Relaxed point defects in MgCaW2N4 (P-3m1)

Each is one defect in a periodic cell, named by the atoms that it adds and removes. Nearby atoms may have rearranged, and its site needn't be the most stable one. Unless it was free, the lattice is the bulk crystal's, which may come from another functional.

W in place of one N atom (Ca12Mg12N47W25, charge +1), loosely relaxed in r2SCAN+rVV10:
96
Lattice="8.8625 5.1168 0 0 10.2336 0 0 0 10.9768" pbc="T T T"
Mg 5.879 5.136 0.021
Mg 3.061 5.307 0.016
Mg 4.41 7.721 0.005
Mg 7.207 7.778 0.047
Mg 5.859 10.23 0.005
Mg 8.83 10.25 0.021
Mg 7.275 12.606 0.016
W 0.548 1.395 0.527
N 2.806 1.75 1.294
N 4.401 4.278 1.327
N 5.85 6.833 1.323
N 2.938 6.881 1.337
N 4.395 9.401 1.321
N 7.347 9.426 1.324
N 1.365 9.486 1.294
N 5.849 11.923 1.337
N 8.835 11.957 1.328
N 1.497 4.419 1.368
N 7.261 14.401 1.367
W 0 3.429 2.573
W 5.855 3.398 2.645
W 2.927 3.457 2.643
W 1.461 6.021 2.646
W 4.416 5.994 2.631
W 7.372 5.96 2.569
W 5.884 8.542 2.617
W 2.931 8.563 2.628
W 4.389 11.088 2.628
W 7.355 11.087 2.632
W 8.808 13.644 2.644
W 1.473 0.854 2.741
N 2.965 1.756 3.911
N 1.474 4.293 3.887
N 4.419 4.286 3.889
N 7.358 4.252 3.886
N 5.9 6.847 3.864
N 8.838 6.836 3.866
N 2.949 6.856 3.884
N 1.439 9.345 3.911
N 4.407 9.395 3.878
N 7.359 9.376 3.865
N 5.876 11.927 3.884
N 8.837 11.938 3.889
Ca 1.469 2.569 5.48
Ca 4.443 2.569 5.487
Ca 2.967 5.131 5.478
Ca 5.922 5.135 5.468
Ca 8.85 5.118 5.48
Ca 1.474 7.66 5.487
Ca 4.436 7.688 5.478
Ca 7.387 7.674 5.461
Ca 2.941 10.241 5.487
Ca 5.899 10.224 5.479
Ca 8.854 10.213 5.469
Ca 7.379 12.774 5.478
N 0.012 3.39 7.124
N 2.982 3.416 7.073
N 1.493 5.945 7.082
N 4.469 5.985 7.09
N 7.41 5.97 7.123
N 0.009 8.501 7.073
N 2.968 8.523 7.089
N 5.927 8.518 7.106
N 7.391 11.047 7.09
N 1.486 11.081 7.103
N 4.442 11.077 7.09
N 5.938 13.643 7.082
W 1.518 4.255 8.334
W 4.488 4.279 8.322
W 0.016 6.766 8.323
W 2.975 6.818 8.341
W 1.49 9.351 8.336
W 4.437 9.377 8.349
W 2.985 11.943 8.336
W 5.923 11.924 8.341
W 7.414 14.467 8.335
W 0.033 1.687 8.37
W 5.939 6.827 8.369
W 7.398 9.353 8.369
N 3.096 3.474 9.574
N 1.5 5.944 9.641
N 4.465 5.989 9.638
N 0.016 8.373 9.575
N 2.95 8.522 9.644
N 7.386 11.047 9.638
N 1.485 11.08 9.637
N 4.435 11.092 9.643
N 5.941 13.637 9.64
N 0.063 3.348 9.73
N 7.471 5.946 9.73
N 5.889 8.539 9.651
Mg 1.831 3.175 10.92
Mg 8.506 14.737 10.92
Mg 1.488 7.639 10.974
Mg 2.96 10.23 10.956
Mg 4.468 12.799 10.974

W in place of one N atom (Ca12Mg12N47W25, charge +3), loosely relaxed in r2SCAN+rVV10:
96
Lattice="8.8625 5.1168 0 0 10.2336 0 0 0 10.9768" pbc="T T T"
Mg 1.483 7.671 0.011
Mg 4.408 7.69 0
Mg 2.948 10.241 0.037
Mg 5.893 10.241 0.01
Mg 4.438 12.785 0.013
N 0.024 1.694 1.209
N 7.413 14.374 1.25
N 2.968 1.714 1.344
N 1.58 4.295 1.265
N 4.451 4.257 1.326
N 0.01 6.802 1.338
N 2.967 6.826 1.335
N 5.854 6.841 1.255
N 1.477 9.366 1.34
N 4.42 9.39 1.335
N 7.356 9.402 1.291
N 5.921 11.92 1.344
W 7.287 5.842 2.323
W 0.073 3.522 2.425
W 1.462 0.863 2.642
W 2.989 3.408 2.616
W 1.509 5.979 2.615
W 4.435 5.96 2.611
W 0.029 8.505 2.615
W 2.96 8.53 2.629
W 5.888 8.538 2.594
W 4.434 11.08 2.632
W 7.399 11.073 2.623
W 5.919 13.618 2.615
N 1.504 4.272 3.828
N 7.414 4.3 3.814
N 2.956 1.716 3.877
N 4.459 4.266 3.875
N 0.01 6.8 3.876
N 2.978 6.819 3.88
N 5.982 6.855 3.859
N 7.409 9.209 3.903
N 1.469 9.379 3.88
N 4.438 9.379 3.88
N 5.929 11.921 3.883
W 8.137 7.114 4.037
Ca 0.024 5.073 5.486
Ca 2.975 5.113 5.482
Ca 5.944 5.124 5.49
Ca 1.493 7.652 5.485
Ca 4.424 7.687 5.496
Ca 2.939 10.249 5.48
Ca 5.904 10.235 5.496
Ca 4.455 12.792 5.487
Ca 7.403 12.789 5.48
Ca 1.563 2.586 5.568
Ca 0.047 10.145 5.618
Ca 7.258 7.768 6.045
N 1.484 0.86 7.147
N 2.981 3.421 7.138
N 1.486 5.96 7.113
N 4.445 5.975 7.116
N 0.008 8.499 7.142
N 2.953 8.536 7.124
N 4.429 11.088 7.124
N 7.393 11.075 7.114
N 5.924 13.645 7.111
N 0.043 3.434 7.198
N 7.389 5.932 7.193
N 5.8 8.592 7.235
W 0.013 1.703 8.42
W 2.961 1.712 8.378
W 1.498 4.27 8.384
W 4.442 4.263 8.361
W 0.009 6.815 8.363
W 2.953 6.825 8.36
W 5.886 6.821 8.42
W 1.48 9.378 8.38
W 4.396 9.405 8.411
W 7.38 9.405 8.423
W 5.911 11.94 8.36
W 7.392 14.479 8.382
N 1.491 5.978 9.648
N 5.91 13.628 9.645
N 0.015 3.429 9.684
N 2.979 3.415 9.656
N 4.418 5.961 9.653
N 7.382 5.952 9.682
N 0.01 8.507 9.657
N 2.94 8.527 9.666
N 5.888 8.543 9.695
N 1.505 11.077 9.667
N 4.431 11.103 9.667
N 7.392 11.099 9.657
Mg 5.885 5.08 10.926
Mg 7.389 7.684 10.944
Mg 0.04 10.213 10.949
Mg 1.51 2.547 10.962
Mg 0.024 5.136 10.955
Mg 2.983 5.126 10.967
Mg 7.394 12.75 10.964

W in place of one N atom (Ca12Mg12N47W25, charge -1, atomic moments summing to 1.7 μB), loosely relaxed in r2SCAN+rVV10:
96
Lattice="8.8625 5.1168 0 0 10.2336 0 0 0 10.9768" pbc="T T T"
Mg 2.975 5.135 0.001
Mg 5.927 5.128 0.007
Mg 1.473 7.637 0.012
Mg 4.421 7.678 0.013
Mg 7.313 7.693 0.009
Mg 2.92 10.223 0.037
Mg 5.873 10.25 0.012
Mg 8.837 10.208 0.035
Mg 4.457 12.803 0.001
Mg 7.382 12.783 0.011
Mg 8.842 15.28 0.009
N 2.904 1.732 1.298
N 1.472 4.211 1.302
N 4.434 4.268 1.309
N 2.955 6.783 1.315
N 5.888 6.825 1.323
N 4.406 9.368 1.331
N 8.836 11.922 1.328
N 5.872 11.961 1.314
N 7.376 14.479 1.32
N 1.517 9.241 1.371
N 7.286 9.486 1.372
W 0.629 2.069 1.486
W 2.966 3.422 2.611
W 5.89 3.418 2.621
W 1.467 5.957 2.63
W 4.426 5.955 2.622
W 7.377 5.966 2.605
W 5.854 8.551 2.648
W 4.416 11.09 2.631
W 7.302 11.147 2.649
W 8.854 13.587 2.644
W 2.962 8.43 2.65
W 8.688 8.812 2.807
W 1.639 10.795 2.807
N 1.501 4.3 3.914
N 4.429 4.266 3.874
N 2.96 6.773 3.894
N 5.887 6.824 3.879
N 8.846 6.815 3.89
N 4.4 9.369 3.895
N 2.999 11.946 3.911
N 8.835 11.919 3.895
N 5.867 11.975 3.895
N 7.376 14.479 3.876
N 1.454 9.171 4.001
N 7.195 9.474 4.005
Ca 1.46 2.55 5.433
Ca 4.43 2.575 5.483
Ca 2.967 5.109 5.483
Ca 5.918 5.122 5.452
Ca 1.47 7.594 5.53
Ca 4.428 7.68 5.475
Ca 7.369 7.68 5.464
Ca 2.932 10.211 5.5
Ca 8.831 10.229 5.501
Ca 5.834 10.27 5.529
Ca 7.387 12.789 5.477
Ca 8.857 15.336 5.462
N 2.963 3.416 7.063
N 1.478 5.956 7.101
N 4.446 5.983 7.082
N 7.382 5.967 7.079
N 0.002 8.515 7.098
N 2.956 8.516 7.101
N 5.898 8.536 7.099
N 8.856 8.529 7.073
N 1.474 11.079 7.072
N 4.419 11.091 7.101
N 7.377 11.093 7.101
N 5.928 13.648 7.082
W 1.484 4.285 8.308
W 4.468 4.283 8.318
W 5.914 6.826 8.344
W 8.855 6.816 8.321
W 1.482 9.368 8.343
W 7.379 9.388 8.343
W 2.977 11.932 8.307
W 7.394 14.497 8.344
W -0.001 6.817 8.361
W 2.961 6.82 8.354
W 4.429 9.38 8.361
W 5.912 11.942 8.354
N 5.917 3.422 9.639
N 3.065 3.476 9.573
N 1.478 5.955 9.647
N 4.444 5.973 9.639
N 7.387 5.971 9.628
N 8.838 8.556 9.602
N 1.489 11.05 9.601
N 4.418 11.095 9.647
N 0.004 8.519 9.65
N 2.949 8.523 9.654
N 5.902 8.537 9.651
N 7.378 11.085 9.654
Mg 1.639 2.646 10.471

W in place of one N atom (Ca12Mg12N47W25, charge -3), loosely relaxed in r2SCAN+rVV10:
96
Lattice="8.8625 5.1168 0 0 10.2336 0 0 0 10.9768" pbc="T T T"
Mg 1.478 2.561 0.026
Mg 5.909 5.118 0.007
Mg 7.381 7.677 0.027
Mg 2.952 10.235 0.005
Mg 8.861 10.232 0.007
Mg 8.861 15.348 0.026
N -0.001 1.706 1.295
N 3.003 1.736 1.268
N 1.526 4.295 1.268
N 4.437 4.268 1.293
N 2.954 6.823 1.285
N 5.858 6.851 1.269
N 1.475 9.323 1.268
N 4.425 9.384 1.293
N 7.335 9.409 1.269
N 5.908 11.938 1.286
N 8.862 11.932 1.293
N 7.382 14.439 1.268
W -0.001 3.514 2.537
W 7.295 5.918 2.538
W 1.562 11.037 2.532
W 2.968 3.423 2.595
W 1.489 5.982 2.586
W 4.414 5.977 2.587
W 2.952 8.512 2.585
W 5.893 8.536 2.596
W 4.444 11.095 2.584
W 7.37 11.097 2.587
W 5.903 13.627 2.587
W 8.858 13.626 2.595
N 1.5 4.3 3.832
N 5.867 6.825 3.832
N 1.49 9.343 3.829
N 7.362 9.414 3.831
N 2.993 11.946 3.829
N 7.365 14.459 3.832
N 4.447 4.276 3.865
N 2.953 6.824 3.866
N 4.413 9.391 3.859
N 5.906 11.938 3.866
N 8.86 11.919 3.864
W 0.002 1.705 4.281
Ca 0 5.01 5.43
Ca 6 5.169 5.432
Ca 2.859 10.288 5.42
Ca 4.434 2.575 5.453
Ca 2.971 5.113 5.455
Ca 1.463 7.664 5.452
Ca 4.429 7.695 5.454
Ca 5.89 10.225 5.454
Ca 7.397 12.778 5.455
Ca 1.567 2.609 5.637
Ca 7.3 7.725 5.639
Ca 0.001 10.131 5.637
N 2.998 3.438 7.139
N 5.923 3.424 7.082
N 1.473 5.951 7.082
N 4.451 5.976 7.082
N 2.939 8.54 7.082
N 5.865 8.552 7.141
N 4.413 11.093 7.082
N 7.39 11.066 7.082
N 8.861 13.593 7.139
N 0.001 3.42 7.178
N 7.378 5.964 7.178
N 1.485 11.082 7.178
W 2.954 6.821 8.34
W 5.909 11.939 8.34
W 0.001 1.705 8.411
W 1.486 4.27 8.382
W 4.451 4.275 8.361
W 0.001 6.8 8.361
W 5.902 6.824 8.382
W 1.478 9.372 8.378
W 4.416 9.39 8.359
W 7.381 9.385 8.382
W 2.963 11.943 8.378
W 7.385 14.487 8.382
N 2.95 8.523 9.65
N 2.969 3.421 9.664
N 1.482 5.972 9.652
N 4.426 5.976 9.651
N 7.374 5.965 9.688
N 5.89 8.538 9.664
N 8.861 8.539 9.688
N 1.487 11.08 9.687
N 4.433 11.092 9.65
N 7.377 11.087 9.651
N 5.909 13.639 9.652
N 8.861 13.626 9.664
Mg 4.439 2.568 10.969
Mg 2.967 5.121 10.97
Mg 1.472 7.663 10.969
Mg 4.421 7.686 10.969
Mg 5.893 10.236 10.969
Mg 7.387 12.779 10.97

W in place of one N atom (Ca12Mg12N47W25, charge -2, atomic moments summing to 0.9 μB), loosely relaxed in r2SCAN+rVV10:
96
Lattice="8.8625 5.1168 0 0 10.2336 0 0 0 10.9768" pbc="T T T"
Mg 1.48 2.566 0.013
Mg 5.908 5.12 0.003
Mg 7.38 7.678 0.018
Mg 2.955 10.233 -0.001
Mg 8.859 10.232 0.002
Mg 8.857 15.344 0.014
N 3.001 1.738 1.272
N 1.523 4.295 1.272
N 4.438 4.272 1.297
N 2.955 6.827 1.293
N 8.859 6.824 1.281
N 5.862 6.851 1.276
N 1.472 9.323 1.272
N 4.419 9.387 1.301
N 7.337 9.405 1.276
N 5.904 11.936 1.293
N 8.858 11.929 1.297
N 7.38 14.442 1.272
W 0.004 3.506 2.542
W 7.304 5.918 2.543
W 1.546 11.046 2.516
W 2.967 3.43 2.594
W 1.486 5.982 2.589
W 4.416 5.98 2.592
W 2.945 8.519 2.591
W 5.891 8.537 2.599
W 4.434 11.098 2.59
W 7.368 11.093 2.592
W 5.901 13.629 2.589
W 8.852 13.624 2.594
N 2.973 1.73 3.832
N 1.506 4.298 3.833
N 5.876 6.831 3.836
N 1.464 9.352 3.833
N 7.361 9.403 3.836
N 7.369 14.455 3.833
N 4.444 4.277 3.865
N 2.95 6.829 3.865
N 4.409 9.393 3.863
N 5.901 11.939 3.865
N 8.857 11.921 3.864
W 0.043 1.681 4.229
Ca 0.001 5.02 5.428
Ca 5.99 5.163 5.429
Ca 2.866 10.285 5.425
Ca 4.441 2.577 5.458
Ca 2.976 5.123 5.457
Ca 1.466 7.657 5.458
Ca 4.419 7.695 5.456
Ca 5.885 10.233 5.456
Ca 7.391 12.769 5.458
Ca 1.593 2.636 5.665
Ca 7.286 7.732 5.65
Ca 8.853 15.211 5.665
N 3.009 3.442 7.144
N 5.925 3.422 7.083
N 1.475 5.95 7.083
N 4.452 5.977 7.082
N 0 8.465 7.144
N 2.939 8.539 7.082
N 5.865 8.553 7.135
N 4.414 11.094 7.083
N 7.39 11.065 7.082
N 0.002 3.416 7.165
N 7.383 5.965 7.165
N 1.486 11.081 7.175
W 2.956 6.821 8.34
W 5.911 11.938 8.34
W 0.005 1.703 8.406
W 1.487 4.269 8.378
W 4.456 4.277 8.361
W 0.002 6.795 8.361
W 5.903 6.824 8.377
W 1.481 9.37 8.379
W 4.416 9.389 8.357
W 7.381 9.385 8.378
W 2.966 11.941 8.379
W 7.387 14.486 8.378
N 4.428 5.977 9.65
N 2.952 8.521 9.649
N 4.436 11.091 9.649
N 7.377 11.085 9.65
N -0.001 3.422 9.681
N 2.972 3.422 9.662
N 1.483 5.97 9.65
N 7.376 5.964 9.681
N -0.001 8.506 9.662
N 5.891 8.537 9.661
N 1.487 11.08 9.686
N 5.911 13.639 9.65
Mg 4.442 2.57 10.967
Mg 2.967 5.124 10.969
Mg 1.472 7.66 10.967
Mg 4.422 7.686 10.97
Mg 5.894 10.235 10.97
Mg 7.386 12.777 10.969

W in place of one Ca atom (Ca11Mg12N48W25, charge +2), loosely relaxed in r2SCAN+rVV10:
96
Lattice="8.8625 5.1168 0 0 10.2336 0 0 0 10.9768" pbc="T T T"
Mg 5.908 5.117 0.004
Mg 7.386 7.677 0.003
N 0.004 1.701 1.337
N 1.476 4.251 1.334
N 4.443 4.26 1.339
N 0.008 6.816 1.322
N 2.959 6.823 1.33
N 5.919 6.818 1.336
N 1.488 9.376 1.315
N 4.434 9.378 1.33
N 7.396 9.375 1.339
N 2.966 11.938 1.32
N 5.92 11.949 1.334
N 7.393 14.498 1.339
W 0.008 3.394 2.638
W 2.965 3.41 2.618
W 1.484 5.963 2.616
W 4.432 5.968 2.622
W 7.398 5.965 2.644
W 0.021 8.518 2.599
W 2.954 8.53 2.622
W 5.911 8.53 2.622
W 1.498 11.077 2.594
W 4.442 11.086 2.615
W 7.392 11.079 2.619
W 5.929 13.649 2.64
N 0.037 1.608 3.908
N 1.483 4.26 3.87
N 4.444 4.267 3.875
N 0.005 6.818 3.862
N 2.951 6.825 3.868
N 5.909 6.823 3.869
N 1.429 9.413 3.872
N 4.43 9.384 3.867
N 7.391 9.368 3.875
N 2.961 11.938 3.861
N 5.916 11.938 3.872
N 7.49 14.519 3.912
Ca 1.475 2.551 5.482
Ca 4.432 2.558 5.484
Ca 0.002 5.116 5.484
Ca 2.958 5.121 5.484
Ca 5.951 5.115 5.497
Ca 7.411 7.636 5.496
Ca 1.454 7.714 5.472
Ca 4.433 7.675 5.484
W 0 10.232 5.484
Ca 2.913 10.236 5.471
Ca 5.907 10.229 5.484
Ca 7.39 12.798 5.485
N 1.377 0.831 7.057
N 2.95 3.412 7.096
N 5.904 3.411 7.107
N 7.436 5.938 7.095
N 1.475 5.982 7.093
N 4.435 5.967 7.101
N 2.957 8.528 7.099
N 5.915 8.526 7.101
N 8.861 8.532 7.106
N 4.421 11.083 7.093
N 7.383 11.09 7.097
N 8.828 13.743 7.06
W 2.936 1.702 8.329
W 1.473 4.271 8.349
W 2.955 6.821 8.346
W 5.911 6.82 8.347
W 1.468 9.386 8.325
W 4.435 9.382 8.346
W 5.902 11.939 8.35
W 8.857 11.956 8.33
W 4.424 4.265 8.353
W 7.366 4.273 8.374
W 8.845 6.833 8.369
W 7.383 9.388 8.352
N 1.472 0.852 9.629
N 2.946 3.401 9.634
N 5.899 3.412 9.649
N 1.47 5.975 9.63
N 4.432 5.972 9.639
N 2.947 8.533 9.633
N 5.907 8.527 9.638
N 8.858 8.534 9.646
N 4.423 11.091 9.629
N 7.39 11.099 9.635
N 8.861 13.649 9.631
N 7.378 5.974 9.653
Mg 0.002 0 10.972
Mg 1.476 2.555 10.972
Mg 4.432 2.558 10.973
Mg 0.002 5.117 10.972
Mg 2.953 5.112 10.973
Mg 1.48 7.673 10.965
Mg 4.433 7.675 10.972
Mg 2.958 10.234 10.964
Mg 5.912 10.239 10.973
Mg 7.389 12.796 10.973

W in place of one Ca atom (Ca11Mg12N48W25, charge +1, atomic moments summing to 0.9 μB), relaxed in r2SCAN+rVV10:
96
Lattice="8.8625 5.1168 0 0 10.2336 0 0 0 10.9768" pbc="T T T"
N 0.004 1.707 1.326
N 1.477 4.259 1.329
N 4.439 4.262 1.33
N 0.004 6.819 1.322
N 2.956 6.826 1.329
N 5.91 6.823 1.321
N 1.481 9.38 1.323
N 4.43 9.379 1.329
N 7.392 9.377 1.33
N 2.96 11.939 1.321
N 5.913 11.944 1.329
N 7.387 14.495 1.327
W 1.481 0.854 2.608
W 0.001 3.405 2.632
W 2.957 3.412 2.62
W 5.915 3.414 2.632
W 1.477 5.968 2.62
W 4.431 5.971 2.621
W 7.384 5.972 2.609
W 0.001 8.525 2.609
W 2.949 8.531 2.629
W 5.907 8.528 2.621
W 4.433 11.088 2.62
W 7.386 11.084 2.62
N 0.002 1.617 3.904
N 2.955 1.706 3.87
N 1.478 4.26 3.876
N 4.439 4.268 3.876
N 7.465 4.309 3.905
N 0.001 6.823 3.871
N 2.951 6.825 3.876
N 5.909 6.823 3.87
N 1.406 9.424 3.895
N 4.428 9.383 3.875
N 7.387 9.373 3.876
N 5.913 11.942 3.877
W 0.001 0 5.484
Ca 1.469 2.542 5.483
Ca 4.433 2.558 5.484
Ca 0.002 5.117 5.484
Ca 2.956 5.118 5.484
Ca 5.936 5.12 5.487
Ca 7.397 7.65 5.487
Ca 1.468 7.7 5.482
Ca 4.433 7.675 5.484
Ca 2.93 10.23 5.481
Ca 5.909 10.232 5.484
Ca 7.397 12.809 5.485
N 0.002 3.411 7.097
N 2.952 3.408 7.091
N 7.46 5.927 7.073
N 1.479 5.977 7.092
N 4.437 5.967 7.092
N 2.956 8.528 7.098
N 5.915 8.525 7.092
N 0.001 8.617 7.064
N 1.401 11.041 7.063
N 4.427 11.083 7.092
N 7.388 11.09 7.091
N 5.911 13.644 7.098
W 1.479 4.266 8.347
W 4.432 4.262 8.348
W 0.002 6.828 8.336
W 2.959 6.822 8.347
W 5.916 6.819 8.339
W 4.435 9.379 8.347
W 7.389 9.382 8.347
W 2.951 11.936 8.336
W 5.909 11.938 8.348
W 0.002 1.708 8.359
W 1.482 9.379 8.359
W 7.384 14.496 8.36
N 1.479 0.855 9.641
N 0 3.414 9.646
N 2.952 3.406 9.639
N 5.906 3.411 9.647
N 1.473 5.974 9.638
N 4.436 5.971 9.639
N 7.385 5.97 9.645
N 2.956 8.528 9.647
N 5.91 8.524 9.639
N 4.426 11.088 9.638
N 7.389 11.091 9.639
N 8.861 13.643 9.641
Mg 1.48 2.56 10.972
Mg 4.433 2.558 10.972
Mg 0.002 5.117 10.972
Mg 2.956 5.116 10.972
Mg 5.909 5.117 10.974
Mg 1.479 7.674 10.971
Mg 4.433 7.675 10.972
Mg 7.386 7.676 10.973
Mg 0.002 10.233 10.972
Mg 2.957 10.233 10.971
Mg 5.91 10.234 10.972
Mg 7.386 12.79 10.973

W in place of one Mg atom (Ca12Mg11N48W25, charge +2, atomic moments summing to 1.9 μB), loosely relaxed in r2SCAN+rVV10:
96
Lattice="8.8625 5.1168 0 0 10.2336 0 0 0 10.9768" pbc="T T T"
W 0 0.001 0
Mg 1.498 2.596 0.001
Mg 4.431 2.558 0
Mg 0 5.118 0
Mg 2.953 5.114 0
Mg 5.851 5.114 0.002
Mg 4.433 7.676 0
Mg 7.36 7.726 0.003
Mg 5.91 10.238 0
Mg 7.365 12.756 -0.001
N 2.952 1.704 1.321
N 1.476 4.268 1.326
N 4.424 4.262 1.328
N 7.388 4.275 1.314
N 0.001 6.826 1.321
N 2.96 6.82 1.326
N 5.912 6.822 1.323
N 8.856 6.818 1.316
N 1.474 9.386 1.29
N 4.438 9.379 1.326
N 7.385 9.389 1.328
N 5.905 11.939 1.326
W 1.48 0.862 2.626
W 2.95 3.411 2.619
W 5.895 3.409 2.618
W 1.476 5.97 2.618
W 4.427 5.97 2.62
W 7.37 5.98 2.635
W 2.959 8.527 2.616
W 5.907 8.533 2.62
W 8.858 8.542 2.619
W 4.43 11.089 2.619
W 7.383 11.091 2.619
W 8.859 13.639 2.622
N 2.952 1.705 3.876
N 1.474 4.265 3.875
N 4.429 4.263 3.875
N 7.381 4.265 3.873
N 0 6.827 3.874
N 2.954 6.826 3.873
N 5.905 6.826 3.878
N 8.859 6.828 3.875
N 1.476 9.382 3.868
N 4.429 9.381 3.874
N 7.386 9.385 3.875
N 5.907 11.943 3.875
Ca 0.001 0.001 5.488
Ca 1.477 2.559 5.489
Ca 4.431 2.559 5.488
Ca 0.001 5.118 5.488
Ca 2.955 5.117 5.488
Ca 5.907 5.118 5.49
Ca 1.479 7.674 5.485
Ca 4.432 7.676 5.488
Ca 7.385 7.678 5.491
Ca 2.957 10.234 5.486
Ca 5.909 10.234 5.488
Ca 7.386 12.793 5.488
N 0.001 3.409 7.102
N 2.956 3.408 7.102
N 5.911 3.413 7.101
N 1.478 5.967 7.101
N 4.435 5.971 7.102
N 7.388 5.969 7.108
N 0.004 8.524 7.102
N 2.96 8.526 7.098
N 5.91 8.526 7.103
N 1.483 11.086 7.102
N 4.434 11.089 7.102
N 7.39 11.087 7.101
W 1.495 9.372 8.34
W 0.005 1.713 8.353
W 1.48 4.262 8.358
W 4.432 4.264 8.358
W 0.005 6.81 8.358
W 2.957 6.819 8.356
W 5.905 6.825 8.361
W 4.437 9.381 8.357
W 7.389 9.382 8.358
W 2.968 11.942 8.359
W 5.914 11.94 8.357
W 7.382 14.49 8.351
N 1.479 5.963 9.648
N 4.439 11.09 9.649
N 0 3.408 9.656
N 2.957 3.412 9.651
N 5.911 3.414 9.656
N 4.426 5.973 9.65
N 7.391 5.966 9.686
N 0.008 8.534 9.66
N 2.953 8.53 9.653
N 5.905 8.532 9.65
N 1.476 11.076 9.663
N 7.388 11.084 9.651
Mg 1.504 7.626 10.973
Mg 3.011 10.236 10.974

W in place of one Mg atom (Ca12Mg11N48W25, charge +3, atomic moments summing to 0.9 μB), loosely relaxed in r2SCAN+rVV10:
96
Lattice="8.8625 5.1168 0 0 10.2336 0 0 0 10.9768" pbc="T T T"
W 0.001 0.001 0
Mg 1.511 2.617 0.001
Mg 4.432 2.559 0
Mg 0.001 5.118 0
Mg 2.954 5.116 0
Mg 1.508 7.619 0.004
Mg 4.432 7.676 0
Mg 3.02 10.236 0.005
Mg 5.909 10.236 0
N 0.009 1.685 1.283
N 1.48 4.27 1.328
N 4.429 4.263 1.326
N 0.002 6.824 1.322
N 2.961 6.818 1.329
N 5.912 6.822 1.319
N 1.472 9.387 1.286
N 4.44 9.379 1.329
N 7.385 9.385 1.327
N 2.955 11.939 1.323
N 5.906 11.936 1.328
N 7.411 14.505 1.281
W 0.001 3.417 2.609
W 2.956 3.413 2.618
W 5.907 3.41 2.608
W 1.477 5.966 2.618
W 4.43 5.971 2.616
W 7.379 5.976 2.611
W 0.005 8.516 2.621
W 2.962 8.525 2.613
W 5.907 8.53 2.616
W 1.492 11.091 2.625
W 4.434 11.089 2.619
W 7.387 11.085 2.618
N 0 1.704 3.862
N 1.473 4.259 3.87
N 4.438 4.263 3.867
N 7.389 4.267 3.86
N 0.002 6.824 3.872
N 2.956 6.824 3.869
N 5.913 6.821 3.867
N 1.48 9.38 3.866
N 4.431 9.38 3.87
N 7.39 9.378 3.868
N 2.956 11.939 3.874
N 5.912 11.948 3.868
Ca 0.001 0.001 5.488
Ca 1.474 2.554 5.489
Ca 4.432 2.559 5.488
Ca 0.001 5.117 5.488
Ca 2.953 5.113 5.488
Ca 5.909 5.117 5.486
Ca 1.478 7.675 5.489
Ca 4.432 7.676 5.488
Ca 7.386 7.676 5.487
Ca 2.954 10.235 5.49
Ca 5.911 10.239 5.488
Ca 7.389 12.798 5.487
N 1.475 0.851 7.116
N 2.952 3.404 7.107
N 5.908 3.413 7.103
N 1.474 5.973 7.109
N 4.433 5.971 7.107
N 7.384 5.972 7.11
N 0.001 8.531 7.114
N 2.951 8.531 7.11
N 5.907 8.528 7.107
N 8.861 8.528 7.104
N 4.425 11.089 7.109
N 7.391 11.093 7.107
W 2.957 1.708 8.369
W 1.478 4.266 8.359
W 4.429 4.263 8.358
W 7.372 4.261 8.351
W 0 6.819 8.367
W 2.956 6.822 8.36
W 5.902 6.827 8.364
W 8.858 6.836 8.355
W 1.484 9.376 8.366
W 4.434 9.381 8.36
W 7.386 9.384 8.358
W 5.907 11.939 8.358
N 2.958 3.415 9.649
N 1.478 5.967 9.65
N 4.424 5.973 9.647
N 5.903 8.534 9.647
N 7.384 11.082 9.648
N 1.452 0.847 9.696
N -0.001 3.411 9.655
N 5.909 3.413 9.654
N 7.392 5.965 9.69
N 2.952 8.53 9.658
N 4.435 11.089 9.65
N 8.854 13.667 9.693
Mg 5.843 5.115 10.971
Mg 7.355 7.733 10.972
Mg 7.352 12.735 10.975
